Relaxed point defects in SbIn3Te4 (R-3m)

Each is one defect in a periodic cell, named by the atoms that it adds and removes. Nearby atoms may have rearranged, and its site needn't be the most stable one. Unless it was free, the lattice is the bulk crystal's, which may come from another functional.

One interstitial H atom (HIn12Sb4Te16), relaxed in r2SCAN+rVV10 with the lattice free:
33
Lattice="-4.4229 7.6607 0 0.0307 15.339 0.0082 0.038 25.5575 -14.3977" pbc="T T T"
Sb -4.371 33.245 -14.393
Sb -2.146 37.078 -14.358
Sb -4.362 40.916 -14.358
H -3.208 44.131 -13.577
Te -0.026 28.131 -12.601
Te -2.204 31.904 -12.601
Te -2.172 39.622 -12.585
Te -0.326 35.581 -12.347
In 0.025 22.974 -10.753
In -2.222 26.866 -10.753
In -4.369 38.354 -10.745
In -2.326 34.425 -10.574
Te -0.013 17.902 -8.932
Te -2.211 21.709 -8.932
Te -0.045 25.528 -8.916
Te -2.197 29.393 -8.942
In -2.188 16.63 -7.176
In -4.4 20.461 -7.176
In -2.179 24.297 -7.165
In -4.381 28.132 -7.171
Te -2.139 19.212 -5.405
Te -4.311 23.066 -5.419
Te -2.123 26.893 -5.405
Te -4.325 30.707 -5.405
In -2.045 14.159 -3.741
In -4.382 17.917 -3.6
In -2.121 21.751 -3.608
In -4.354 25.619 -3.608
Te -4.071 12.99 -1.957
Te -2.156 8.988 -1.756
Te -2.107 16.705 -1.768
Te -4.294 20.494 -1.768
Sb -1.993 3.976 -0.138
